Relaxed point defects in GaTi3O12Tl9 (Pm)

Each is one defect in a periodic cell, named by the atoms that it adds and removes. Nearby atoms may have rearranged, and its site needn't be the most stable one. Unless it was free, the lattice is the bulk crystal's, which may come from another functional.

One O vacancy (Ga3O35Ti9Tl27, charge +2), relaxed in r2SCAN:
74
Lattice="0.0512 0 -9.9313 0 -11.3454 0 -12.8778 0 -0.001" pbc="T T T"
Tl -9.361 -5.661 -9.823
O -12.061 -5.667 -9.718
Ga -11.72 -7.634 -9.618
Ga -11.725 -3.697 -9.611
O -12.217 -9.657 -9.377
O -12.229 -1.688 -9.373
O -2.558 -9.561 -8.972
O -2.568 -1.779 -8.978
O -2.399 -5.673 -8.839
Tl -5.008 -9.457 -8.483
Tl -4.944 -5.668 -8.482
Tl -5.013 -1.886 -8.48
O -10.747 -7.577 -8.007
O -10.75 -3.756 -8.001
Tl -8.242 -7.577 -7.375
Tl -8.24 -3.763 -7.368
Tl -1.922 -7.601 -7.264
Tl -1.92 -3.738 -7.267
Tl -7.998 -11.342 -7.228
Tl -1.98 -0.001 -7.215
O -4.392 -11.344 -6.908
O -4.341 -7.588 -6.946
O -4.339 -3.747 -6.94
Tl -11.545 -9.417 -6.73
Tl -11.516 -1.905 -6.72
Tl -11.485 -5.665 -6.583
O -8.807 -9.442 -5.788
O -8.868 -5.67 -5.824
O -8.807 -1.89 -5.783
O -5.727 -5.668 -5.414
O -5.669 -9.439 -5.275
Ti -5.106 -7.536 -5.294
Ti -5.106 -3.8 -5.29
O -5.668 -1.898 -5.267
Ti -5.098 -11.34 -5.233
Ti -7.595 -5.67 -4.578
O -7.013 -11.341 -4.472
Ti -7.546 -9.429 -4.527
Ti -7.546 -1.908 -4.522
O -7.004 -7.541 -4.433
O -7.006 -3.798 -4.434
O -3.848 -11.336 -3.958
O -3.848 -7.486 -4.026
O -3.851 -3.849 -4.018
Tl -1.291 -7.522 -3.54
Tl -1.297 -3.827 -3.544
Tl -1.322 0.001 -3.392
Tl -10.776 -9.423 -3.059
Tl -10.778 -1.974 -3.054
O -8.313 -9.445 -2.855
O -8.379 -5.672 -2.913
Tl -10.888 -5.695 -2.82
O -8.308 -1.896 -2.848
Tl -4.354 -9.379 -2.363
Tl -4.357 -1.947 -2.36
Tl -4.243 -5.672 -2.292
O -2.055 -9.229 -1.959
O -2.056 -2.113 -1.963
O -1.875 -5.675 -1.893
Tl -7.112 -11.337 -1.706
Tl -7.241 -7.499 -1.697
Tl -7.225 -3.848 -1.703
O -10.532 -0.01 -1.276
O -10.529 -7.766 -1.087
O -10.533 -3.574 -1.081
O -0.906 -11.344 -0.731
Ti -1.351 -9.445 -0.285
Ti -1.357 -1.897 -0.287
Ti -1.191 -5.67 -0.202
Ga -11.989 -0.003 -0.187
O -0.758 -7.617 -0.078
O -0.765 -3.725 -0.079
Tl -9.262 -1.837 -0.051
Tl -9.283 -9.51 -0.041

One O vacancy (Ga3O35Ti9Tl27, charge +1, atomic moments summing to 0.4 μB), loosely relaxed in r2SCAN:
74
Lattice="0.0512 0 -9.9313 0 -11.3454 0 -12.8778 0 -0.001" pbc="T T T"
Tl -9.227 -9.507 -9.918
Tl -9.369 -5.65 -9.808
O -12.091 -5.666 -9.702
Ga -11.736 -7.633 -9.625
Ga -11.748 -3.698 -9.636
O -12.253 -9.623 -9.433
O -12.265 -1.72 -9.425
O -2.557 -9.567 -8.974
O -2.567 -1.77 -8.981
O -2.421 -5.674 -8.847
Tl -5.041 -9.481 -8.464
Tl -4.946 -5.671 -8.469
Tl -5.046 -1.86 -8.465
O -10.707 -3.756 -8.062
O -10.723 -7.58 -8.036
Tl -8.238 -7.576 -7.368
Tl -8.219 -3.759 -7.352
Tl -1.914 -7.618 -7.278
Tl -1.916 -3.723 -7.284
Tl -8.247 -0.003 -7.286
Tl -1.954 0 -7.226
O -4.343 -7.594 -6.944
O -4.342 -3.743 -6.942
O -4.345 0.001 -6.894
Tl -11.42 -9.521 -6.741
Tl -11.419 -1.834 -6.736
Tl -11.49 -5.659 -6.605
O -8.804 -9.411 -5.755
O -8.858 -5.67 -5.811
O -8.81 -1.926 -5.737
O -5.723 -5.668 -5.416
O -5.653 -9.439 -5.274
Ti -5.102 -7.534 -5.291
Ti -5.102 -3.803 -5.29
O -5.656 -1.9 -5.271
Ti -5.103 -11.341 -5.238
Ti -7.59 -5.672 -4.565
Ti -7.525 -9.43 -4.52
Ti -7.525 -1.907 -4.51
O -6.995 -11.341 -4.419
O -6.984 -7.538 -4.417
O -6.986 -3.802 -4.414
O -3.837 -7.484 -4.028
O -3.841 -3.854 -4.024
O -3.863 -11.338 -3.948
Tl -1.283 -7.524 -3.547
Tl -1.289 -3.822 -3.547
Tl -1.29 -11.342 -3.395
Tl -10.778 -1.938 -3.05
Tl -10.78 -9.42 -3.041
O -8.299 -9.44 -2.851
O -8.373 -5.671 -2.9
Tl -10.89 -5.683 -2.817
O -8.291 -1.902 -2.838
Tl -4.355 -9.371 -2.361
Tl -4.351 -1.956 -2.365
Tl -4.263 -5.674 -2.298
O -2.042 -9.252 -1.987
O -2.041 -2.088 -1.992
O -1.899 -5.675 -1.908
Tl -7.124 -11.337 -1.686
Tl -7.256 -7.51 -1.668
Tl -7.22 -3.842 -1.678
O -10.523 -0.006 -1.263
O -10.551 -7.736 -1.105
O -10.573 -3.604 -1.125
O -0.893 -11.343 -0.721
Ti -1.357 -9.447 -0.298
Ti -1.364 -1.892 -0.3
Ti -1.215 -5.673 -0.213
O -0.785 -7.608 -0.089
O -0.798 -3.733 -0.093
Ga -11.961 -0.002 -0.145
Tl -9.263 -1.861 -0.01

One Ga vacancy (Ga2O36Ti9Tl27, charge -3), loosely relaxed in r2SCAN:
74
Lattice="0.0512 0 -9.9313 0 -11.3454 0 -12.8778 0 -0.001" pbc="T T T"
Tl -9.247 -5.653 -9.79
Tl -9.799 -9.724 -9.693
Tl -9.783 -1.634 -9.693
Ga -11.809 -7.413 -9.607
Ga -11.814 -3.931 -9.638
O -12.276 -2.1 -9.378
O -12.283 -9.242 -9.35
O -12.511 -5.669 -9.196
O -2.625 -5.675 -9.017
O -2.427 -9.258 -8.922
O -2.424 -2.086 -8.924
Tl -4.922 -9.466 -8.474
Tl -5.045 -5.673 -8.482
Tl -4.917 -1.875 -8.477
O -10.616 -3.927 -8.082
O -10.641 -7.416 -8.031
O -10.351 0.001 -7.796
Tl -1.753 -11.343 -7.426
Tl -8.268 -7.615 -7.444
Tl -8.243 -3.729 -7.433
Tl -1.89 -7.481 -7.285
Tl -1.894 -3.863 -7.286
Tl -8.068 0.001 -7.336
O -4.328 -7.546 -6.968
O -4.331 -3.794 -6.968
O -4.231 -11.343 -6.924
Tl -11.577 -9.509 -6.794
Tl -11.583 -1.827 -6.821
Tl -11.509 -5.64 -6.599
O -8.777 -9.44 -5.783
O -8.719 -5.669 -5.819
O -8.772 -1.897 -5.781
O -5.635 -9.466 -5.392
O -5.63 -1.874 -5.386
Ti -5.062 -11.341 -5.3
Ti -5.077 -7.577 -5.299
O -5.598 -5.672 -5.327
Ti -5.075 -3.765 -5.298
Ti -7.505 -9.447 -4.567
Ti -7.492 -5.672 -4.552
Ti -7.498 -1.892 -4.566
O -6.928 -7.565 -4.466
O -6.926 -3.778 -4.468
O -6.951 -11.342 -4.411
O -3.842 -11.336 -3.992
O -3.839 -7.613 -4.025
O -3.837 -3.729 -4.024
Tl -1.24 -11.341 -3.529
Tl -1.149 -7.554 -3.331
Tl -1.15 -3.797 -3.327
Tl -10.768 -1.941 -2.951
Tl -10.784 -9.465 -2.942
O -8.313 -9.372 -2.931
Tl -10.836 -5.716 -2.914
O -8.279 -5.672 -2.892
O -8.296 -1.974 -2.925
Tl -4.473 -5.672 -2.444
Tl -4.239 -9.451 -2.298
Tl -4.239 -1.88 -2.303
O -2.231 -5.682 -2.066
O -1.888 -9.541 -2.012
O -1.888 -1.8 -2.018
Tl -7.615 -11.343 -1.587
Tl -7.389 -7.627 -1.562
Tl -7.366 -3.722 -1.571
O -10.215 -0.017 -1.584
O -10.607 -7.337 -1.074
O -10.627 -4.022 -1.117
O -0.773 -7.465 -0.642
O -0.784 -3.882 -0.649
Ti -1.423 -5.675 -0.38
Ti -1.185 -1.852 -0.251
Ti -1.185 -9.486 -0.243
O -1.043 -11.343 -0.127

One Ga vacancy (Ga2O36Ti9Tl27, charge -2, atomic moments summing to 0.8 μB), loosely relaxed in r2SCAN:
74
Lattice="0.0512 0 -9.9313 0 -11.3454 0 -12.8778 0 -0.001" pbc="T T T"
Tl -9.243 -5.678 -9.784
Tl -10.121 -9.836 -9.71
Ga -11.807 -3.925 -9.655
Tl -9.693 -1.735 -9.71
Ga -11.844 -7.426 -9.604
O -12.223 -2.072 -9.429
O -12.351 -9.246 -9.307
O -12.475 -5.676 -9.201
O -2.604 -5.666 -8.996
O -2.481 -9.253 -8.946
O -2.385 -2.078 -8.9
Tl -4.944 -9.458 -8.469
Tl -5.03 -5.666 -8.475
Tl -4.885 -1.883 -8.475
O -10.628 -7.493 -8.054
O -10.617 -3.888 -8.09
O -10.331 -11.236 -7.877
Tl -8.028 -11.313 -7.351
Tl -1.767 -11.318 -7.419
Tl -8.253 -7.642 -7.45
Tl -8.217 -3.745 -7.402
Tl -1.901 -7.49 -7.285
Tl -1.884 -3.861 -7.271
O -4.32 -7.537 -6.96
O -4.308 -3.793 -6.947
Tl -11.584 -1.796 -6.907
O -4.231 -0.001 -6.924
Tl -11.575 -9.438 -6.69
Tl -11.484 -5.65 -6.623
O -8.768 -9.437 -5.776
O -8.701 -5.699 -5.838
O -8.759 -1.871 -5.806
O -5.625 -9.463 -5.391
O -5.636 -1.874 -5.381
Ti -5.052 -11.343 -5.297
Ti -5.064 -7.572 -5.291
O -5.595 -5.667 -5.314
Ti -5.071 -3.76 -5.286
Ti -7.487 -9.446 -4.564
Ti -7.484 -5.677 -4.554
Ti -7.503 -1.88 -4.566
O -6.916 -7.565 -4.454
O -6.943 -3.774 -4.463
O -6.943 -11.338 -4.41
O -3.832 -11.339 -3.991
O -3.827 -7.607 -4.016
O -3.84 -3.724 -4.004
Tl -1.258 -11.339 -3.524
Tl -1.187 -7.546 -3.345
Tl -1.176 -3.795 -3.328
Tl -10.738 -9.421 -3.034
O -8.295 -9.375 -2.924
Tl -10.806 -5.767 -2.907
O -8.283 -5.687 -2.896
Tl -10.778 -1.948 -2.928
O -8.313 -1.941 -2.923
Tl -4.479 -5.67 -2.432
Tl -4.277 -9.451 -2.306
Tl -4.246 -1.874 -2.293
O -1.933 -9.528 -2.021
O -2.235 -5.662 -2.049
O -1.892 -1.812 -2.004
Tl -7.589 -11.312 -1.571
Tl -7.37 -7.627 -1.565
Tl -7.352 -3.724 -1.603
O -10.217 -11.299 -1.536
O -10.612 -4.036 -1.134
O -10.585 -7.506 -1.034
O -0.775 -7.465 -0.645
O -0.771 -3.878 -0.623
Ti -1.42 -5.668 -0.374
Ti -1.244 -9.483 -0.26
Ti -1.172 -1.842 -0.251
O -1.05 -11.331 -0.141

One Ti vacancy (Ga3O36Ti8Tl27, charge -4), loosely relaxed in r2SCAN:
74
Lattice="0.0512 0 -9.9313 0 -11.3454 0 -12.8778 0 -0.001" pbc="T T T"
Tl -9.112 -5.839 -9.586
Ga -11.665 -3.783 -9.585
Tl -9.114 -1.697 -9.565
O -12.202 -9.453 -9.529
Ga -11.793 -7.492 -9.508
Ga -11.797 -0.068 -9.511
O -12.366 -5.554 -9.354
O -12.369 -2.011 -9.345
O -2.584 -5.529 -9.194
O -2.589 -2.035 -9.193
O -2.516 -9.451 -9.047
Tl -5.101 -9.45 -8.528
Tl -5.184 -5.654 -8.498
Tl -5.182 -1.908 -8.505
O -10.609 -3.78 -7.97
O -10.875 -7.435 -7.877
O -10.866 -0.128 -7.885
Tl -2.05 -7.474 -7.447
Tl -1.968 -3.783 -7.445
Tl -2.055 -0.087 -7.444
Tl -8.228 -3.776 -7.235
O -4.463 -7.528 -7.092
O -4.308 -3.774 -7.106
O -4.47 -0.029 -7.096
Tl -8.476 -11.05 -6.869
Tl -8.476 -7.843 -6.896
Tl -11.827 -9.446 -6.656
Tl -11.587 -1.969 -6.552
Tl -11.569 -5.58 -6.542
O -9.669 -9.431 -5.702
O -8.821 -5.632 -5.66
O -5.712 -5.589 -5.592
O -5.71 -1.968 -5.582
O -8.819 -1.919 -5.647
Ti -5.065 -3.78 -5.415
Ti -5.127 -11.32 -5.332
O -5.312 -9.451 -5.334
Ti -5.127 -7.585 -5.331
Ti -7.475 -5.633 -4.489
Ti -7.47 -1.923 -4.481
O -6.797 -7.397 -4.32
O -6.815 -3.781 -4.253
O -6.795 -0.157 -4.314
O -3.741 -3.782 -4.208
O -3.771 -0.148 -4.154
O -3.774 -7.408 -4.149
Tl -1.183 -11.317 -3.669
Tl -1.191 -7.595 -3.671
Tl -1.092 -3.781 -3.504
Tl -10.484 -9.51 -3.439
O -8.294 -5.635 -2.81
O -8.281 -1.928 -2.798
Tl -10.741 -5.672 -2.705
Tl -10.732 -1.94 -2.697
Tl -4.236 -9.453 -2.579
Tl -4.238 -5.6 -2.468
Tl -4.239 -1.955 -2.472
O -8.506 -9.46 -2.338
O -1.873 -5.797 -2.168
O -1.875 -1.769 -2.166
O -1.83 -9.456 -2.075
Tl -7.088 -11.238 -1.894
Tl -7.099 -7.67 -1.904
Tl -7.323 -3.784 -1.541
O -10.406 -3.793 -0.984
O -10.539 -7.34 -0.901
O -10.548 -0.239 -0.904
O -0.718 -3.781 -0.721
Ti -1.275 -5.621 -0.413
Ti -1.278 -1.941 -0.41
Ti -1.231 -9.452 -0.331
O -0.791 -7.529 -0.271
O -0.796 -0.034 -0.267
Tl -9.35 -9.455 -0.075

One Ti vacancy (Ga3O36Ti8Tl27, charge -3, atomic moments summing to 0.7 μB), relaxed in r2SCAN:
74
Lattice="0.0512 0 -9.9313 0 -11.3454 0 -12.8778 0 -0.001" pbc="T T T"
Tl -9.059 -5.733 -9.733
Tl -9.066 -1.817 -9.728
Ga -11.7 -3.784 -9.572
O -12.208 -9.453 -9.475
Ga -11.792 -7.486 -9.516
Ga -11.79 -0.073 -9.522
O -12.36 -5.576 -9.317
O -12.356 -1.988 -9.321
O -2.583 -5.576 -9.155
O -2.582 -1.984 -9.157
O -2.527 -9.453 -9.072
Tl -5.133 -9.451 -8.507
Tl -5.174 -5.649 -8.523
Tl -5.169 -1.911 -8.53
O -10.643 -3.779 -7.958
O -10.969 -7.518 -7.812
O -10.964 -0.042 -7.82
Tl -2.072 -7.506 -7.436
Tl -1.984 -3.779 -7.431
Tl -2.075 -0.053 -7.438
Tl -8.252 -3.773 -7.224
O -4.453 -7.504 -7.1
O -4.317 -3.774 -7.111
O -4.456 -0.055 -7.103
Tl -8.494 -11.104 -6.9
Tl -8.497 -7.796 -6.91
Tl -11.714 -9.453 -6.783
Tl -11.641 -1.991 -6.553
Tl -11.623 -5.557 -6.537
O -9.781 -9.441 -5.699
O -8.828 -5.634 -5.631
O -5.714 -5.59 -5.571
O -5.713 -1.965 -5.564
O -8.826 -1.914 -5.619
O -5.321 -9.451 -5.394
Ti -5.065 -3.779 -5.418
Ti -5.125 -11.317 -5.339
Ti -5.127 -7.588 -5.338
Ti -7.466 -5.642 -4.475
Ti -7.461 -1.911 -4.468
O -6.802 -7.41 -4.329
O -6.798 -0.144 -4.321
O -3.767 -7.429 -4.16
O -6.81 -3.779 -4.245
O -3.727 -3.78 -4.221
O -3.764 -0.127 -4.163
Tl -1.175 -11.33 -3.642
Tl -1.184 -7.583 -3.644
Tl -1.107 -3.785 -3.514
Tl -10.559 -9.507 -3.329
Tl -10.715 -5.692 -2.754
O -8.267 -5.637 -2.781
Tl -10.71 -1.93 -2.753
O -8.259 -1.926 -2.771
Tl -4.226 -9.452 -2.566
Tl -4.231 -5.622 -2.487
Tl -4.23 -1.934 -2.489
O -8.539 -9.457 -2.325
O -1.828 -9.456 -2.085
O -1.869 -5.773 -2.145
O -1.867 -1.796 -2.145
Tl -7.076 -11.204 -1.901
Tl -7.085 -7.7 -1.911
Tl -7.121 -3.783 -1.624
O -10.432 -3.791 -0.971
O -10.521 -7.341 -0.88
O -10.526 -0.228 -0.891
O -0.731 -3.782 -0.636
Ti -1.277 -5.635 -0.384
Ti -1.275 -1.926 -0.385
Ti -1.232 -9.453 -0.339
O -0.778 -7.537 -0.293
O -0.778 -0.025 -0.292
Tl -9.293 -9.452 -0.053

One Tl vacancy (Ga3O36Ti9Tl26, charge -1), relaxed in r2SCAN:
74
Lattice="0.0512 0 -9.9313 0 -11.3454 0 -12.8778 0 -0.001" pbc="T T T"
Tl -9.257 -5.53 -9.78
Tl -9.259 -2.037 -9.783
Ga -11.602 -11.323 -9.663
Ga -11.603 -7.579 -9.669
O -12.124 -9.451 -9.551
Ga -11.776 -3.781 -9.642
O -12.216 -5.675 -9.472
O -12.213 -1.887 -9.471
O -2.474 -5.743 -8.955
O -2.471 -1.824 -8.951
O -2.376 -9.453 -8.9
Tl -4.929 -9.455 -8.469
Tl -4.979 -5.683 -8.45
Tl -4.978 -1.884 -8.45
O -10.613 -3.783 -8.111
O -10.635 -7.511 -8.037
O -10.643 -0.043 -8.028
Tl -8.29 -11.267 -7.536
Tl -8.282 -7.642 -7.54
Tl -1.881 -7.561 -7.266
Tl -8.14 -3.786 -7.289
Tl -1.9 -3.784 -7.34
Tl -1.879 -0.003 -7.267
O -4.314 -7.551 -6.928
O -4.324 -3.782 -6.902
O -4.314 -0.012 -6.928
Tl -11.456 -9.443 -6.699
Tl -11.498 -5.655 -6.69
Tl -11.495 -1.904 -6.687
O -8.824 -9.447 -5.899
O -8.794 -5.737 -5.844
O -8.798 -1.831 -5.849
O -5.682 -9.454 -5.39
Ti -5.114 -11.331 -5.284
Ti -5.112 -7.578 -5.282
O -5.667 -5.68 -5.315
Ti -5.118 -3.78 -5.256
O -5.67 -1.883 -5.318
Ti -7.601 -9.453 -4.618
Ti -7.561 -5.714 -4.571
Ti -7.565 -1.85 -4.574
O -7.006 -11.32 -4.479
O -7.001 -7.589 -4.47
O -7.028 -3.781 -4.483
O -3.877 -11.313 -3.997
O -3.872 -7.593 -3.997
O -3.901 -3.778 -3.95
Tl -1.267 -11.315 -3.452
Tl -1.309 -3.781 -3.476
Tl -1.264 -7.597 -3.45
O -8.488 -9.458 -3.014
Tl -10.862 -5.678 -2.887
O -8.341 -5.688 -2.911
Tl -10.865 -1.904 -2.88
O -8.345 -1.876 -2.915
Tl -10.926 -9.467 -2.574
Tl -4.395 -9.451 -2.313
Tl -4.341 -5.733 -2.315
Tl -4.341 -1.826 -2.313
O -2.035 -9.46 -1.956
O -1.983 -5.692 -1.997
O -1.983 -1.872 -1.992
Tl -7.227 -3.782 -1.764
Tl -7.696 -11.224 -1.538
Tl -7.701 -7.69 -1.534
O -10.415 -7.407 -1.135
O -10.59 -3.786 -1.139
O -10.413 -0.159 -1.128
O -0.681 -11.332 -0.4
O -0.682 -7.575 -0.407
Ti -1.209 -9.453 -0.297
Ti -1.251 -5.706 -0.294
O -0.818 -3.781 -0.32
Ti -1.249 -1.856 -0.291

One interstitial O atom (Ga3O37Ti9Tl27, charge -2), loosely relaxed in r2SCAN:
76
Lattice="0.0512 0 -9.9313 0 -11.3454 0 -12.8778 0 -0.001" pbc="T T T"
O -0.727 -7.626 -9.86
Tl -9.225 -1.864 -9.853
Tl -9.374 -9.621 -9.809
Ga -11.659 -7.559 -9.784
Tl -9.266 -5.494 -9.846
Ga -11.876 -11.315 -9.629
Ga -11.795 -3.715 -9.599
O -12.182 -5.643 -9.47
O -12.384 -1.867 -9.305
O -2.758 -9.415 -9.221
O -2.542 -1.831 -8.972
O -2.481 -5.633 -8.821
O -0.32 -10.347 -8.479
Tl -5.065 -9.481 -8.479
Tl -4.974 -5.676 -8.419
Tl -4.984 -1.833 -8.445
O -10.497 -11.284 -8.207
O -10.719 -7.736 -8.155
O -10.673 -3.752 -8.042
Tl -1.925 -7.786 -7.357
Tl -8.306 -7.587 -7.429
Tl -8.138 -11.339 -7.33
Tl -8.217 -3.746 -7.332
Tl -1.915 -3.742 -7.267
Tl -1.82 -0.217 -7.025
O -4.412 -11.304 -6.9
O -4.4 -7.589 -6.924
O -4.325 -3.741 -6.905
Tl -11.563 -5.746 -6.788
Tl -11.62 -9.547 -6.682
Tl -11.481 -1.801 -6.745
O -8.723 -9.444 -5.807
O -8.84 -5.697 -5.802
O -8.792 -1.835 -5.746
O -5.695 -5.662 -5.369
Ti -5.106 -3.784 -5.255
Ti -5.083 -11.316 -5.212
O -5.64 -9.427 -5.223
Ti -5.099 -7.545 -5.249
O -5.631 -1.88 -5.237
Ti -7.573 -5.668 -4.564
Ti -7.531 -9.429 -4.508
O -6.999 -3.776 -4.464
Ti -7.529 -1.872 -4.504
O -6.965 -11.33 -4.378
O -6.986 -7.533 -4.393
O -3.822 -11.325 -3.951
O -3.817 -7.493 -4.004
O -3.873 -3.854 -3.968
Tl -1.229 -7.602 -3.514
Tl -1.274 -3.89 -3.414
Tl -1.128 -0.017 -3.295
O -8.335 -9.459 -2.861
Tl -10.845 -5.605 -2.946
O -8.343 -5.603 -2.902
Tl -10.84 -1.947 -2.909
Tl -10.991 -9.564 -2.781
O -8.288 -1.904 -2.837
Tl -4.35 -1.885 -2.369
Tl -4.279 -5.745 -2.274
Tl -4.153 -9.408 -2.179
O -1.834 -9.344 -1.99
O -2.09 -2.099 -2.027
O -1.933 -5.85 -1.866
Tl -7.187 -11.296 -1.665
Tl -7.164 -3.781 -1.676
Tl -7.445 -7.567 -1.615
O -10.414 -7.181 -1.185
O -10.604 -3.689 -1.083
O -10.583 -0.329 -1.097
O -0.794 -0.115 -0.774
O -11.866 -9.401 -0.464
O -0.816 -3.805 -0.322
Ti -1.341 -1.9 -0.321
Ti -1.237 -9.548 -0.151
Ti -1.257 -5.72 -0.159

One interstitial O atom (Ga3O37Ti9Tl27, charge -1, atomic moments summing to 0.8 μB), loosely relaxed in r2SCAN:
76
Lattice="0.0512 0 -9.9313 0 -11.3454 0 -12.8778 0 -0.001" pbc="T T T"
O -0.77 -7.626 -9.856
Tl -9.281 -5.539 -9.864
Tl -9.345 -9.579 -9.758
Tl -9.213 -1.882 -9.844
Ga -11.69 -7.554 -9.738
Ga -11.79 -3.727 -9.589
Ga -11.818 -0.001 -9.626
O -12.198 -5.654 -9.479
O -12.354 -1.861 -9.331
O -2.683 -9.589 -9.136
O -2.525 -1.757 -8.965
O -2.496 -5.628 -8.814
Tl -5.052 -9.459 -8.477
O -0.22 -10.336 -8.417
Tl -4.986 -5.673 -8.416
Tl -5.002 -1.872 -8.434
O -10.454 -11.304 -8.197
O -10.713 -7.733 -8.136
O -10.687 -3.765 -8.028
Tl -1.977 -11.302 -7.381
Tl -8.271 -7.562 -7.418
Tl -1.887 -7.697 -7.34
Tl -8.236 -3.763 -7.338
Tl -1.908 -3.705 -7.271
Tl -8.103 -0.029 -7.343
O -4.325 -11.333 -6.886
O -4.37 -7.596 -6.928
O -4.323 -3.747 -6.902
Tl -11.542 -5.733 -6.753
Tl -11.491 -1.789 -6.73
Tl -11.5 -9.53 -6.591
O -8.71 -9.466 -5.846
O -8.845 -5.707 -5.798
O -8.79 -1.839 -5.762
O -5.689 -5.675 -5.37
O -5.632 -9.451 -5.251
Ti -5.094 -7.557 -5.262
Ti -5.105 -3.795 -5.254
Ti -5.074 -11.334 -5.198
O -5.631 -1.886 -5.249
Ti -7.572 -5.68 -4.565
Ti -7.532 -9.444 -4.532
O -7 -3.787 -4.467
Ti -7.535 -1.885 -4.514
O -6.953 -11.341 -4.375
O -6.983 -7.552 -4.414
O -3.827 -7.515 -4
O -3.877 -3.852 -3.96
O -3.852 -11.33 -3.912
Tl -1.263 -7.575 -3.531
Tl -1.292 -3.886 -3.447
Tl -1.194 -0.029 -3.33
O -8.355 -9.461 -2.894
Tl -10.858 -5.614 -2.94
O -8.345 -5.63 -2.904
Tl -10.848 -1.928 -2.894
O -8.305 -1.914 -2.853
Tl -10.964 -9.507 -2.737
Tl -4.287 -5.74 -2.273
Tl -4.359 -1.912 -2.33
Tl -4.214 -9.406 -2.223
O -1.882 -9.323 -1.972
O -2.074 -2.087 -2.02
O -1.934 -5.82 -1.869
Tl -7.244 -11.306 -1.683
Tl -7.182 -3.791 -1.685
Tl -7.421 -7.581 -1.644
O -10.471 -7.261 -1.183
O -10.611 -3.703 -1.083
O -10.539 -0.282 -1.092
O -0.771 -0.096 -0.753
O -11.967 -9.423 -0.365
O -0.834 -3.791 -0.26
Ti -1.322 -1.89 -0.326
Ti -1.225 -9.536 -0.228
Ti -1.274 -5.705 -0.157

One interstitial Ga atom (Ga4O36Ti9Tl27, charge +3), loosely relaxed in r2SCAN:
76
Lattice="0.0512 0 -9.9313 0 -11.3454 0 -12.8778 0 -0.001" pbc="T T T"
Tl -9.22 -9.494 -9.801
Tl -9.391 -5.685 -9.772
Tl -9.213 -1.84 -9.795
Ga -11.808 -7.608 -9.611
Ga -11.804 -3.741 -9.597
Ga -11.757 -0.005 -9.596
O -12.25 -5.674 -9.501
O -12.339 -9.494 -9.316
O -12.342 -1.859 -9.309
O -2.485 -5.669 -8.965
O -2.518 -1.832 -8.955
O -2.514 -9.524 -8.948
Tl -5.056 -9.452 -8.445
Tl -5.027 -5.675 -8.444
Tl -5.059 -1.897 -8.446
O -10.598 -0.002 -8.069
O -10.736 -7.651 -8.015
O -10.752 -3.701 -7.987
Tl -8.186 -7.565 -7.361
Tl -8.189 -3.795 -7.37
Tl -8.099 -11.333 -7.325
Tl -1.967 -7.55 -7.261
Tl -1.969 -3.794 -7.258
Tl -2.041 -0.008 -7.297
O -4.395 -7.626 -6.884
O -4.399 -3.718 -6.885
O -4.432 -0.001 -6.768
Tl -11.415 -9.452 -6.742
Tl -11.385 -1.876 -6.73
Tl -11.503 -5.675 -6.571
O -8.874 -5.676 -5.871
O -8.834 -1.898 -5.857
O -8.841 -9.442 -5.832
O -5.713 -5.672 -5.313
Ti -5.123 -7.54 -5.222
Ti -5.126 -3.803 -5.224
Ti -5.085 0 -5.108
O -5.605 -9.461 -5.035
O -5.608 -1.884 -5.035
Tl -12.842 -0.011 -4.759
Ti -7.635 -5.673 -4.598
Ti -7.61 -1.901 -4.553
Ti -7.605 -9.444 -4.544
O -7.06 -7.556 -4.494
O -7.065 -3.788 -4.498
O -7.047 0 -4.513
O -3.859 -3.868 -3.952
O -3.859 -7.475 -3.948
O -3.727 -0.001 -3.8
Tl -1.301 -7.56 -3.513
Tl -1.294 -3.796 -3.51
O -8.462 -5.676 -2.956
O -8.386 -9.461 -2.892
O -8.403 -1.884 -2.909
Tl -10.861 -9.473 -2.785
Tl -10.943 -5.701 -2.827
Tl -10.884 -1.935 -2.767
Ga -2.134 -0.004 -2.825
Tl -4.517 -9.191 -2.281
Tl -4.342 -5.67 -2.259
Tl -4.518 -2.156 -2.277
O -2.053 -9.695 -2.062
O -2.052 -1.659 -2.064
O -1.992 -5.679 -2.018
Tl -7.4 -7.492 -1.695
Tl -7.417 -3.849 -1.699
Tl -7.274 -0.006 -1.727
O -10.59 -7.669 -1.065
O -10.564 -0.011 -1.065
O -10.568 -3.684 -1.035
O -0.827 -7.62 -0.42
O -0.821 -3.729 -0.43
O -0.769 -0.004 -0.424
Ti -1.293 -9.484 -0.251
Ti -1.291 -5.673 -0.316
Ti -1.292 -1.869 -0.252
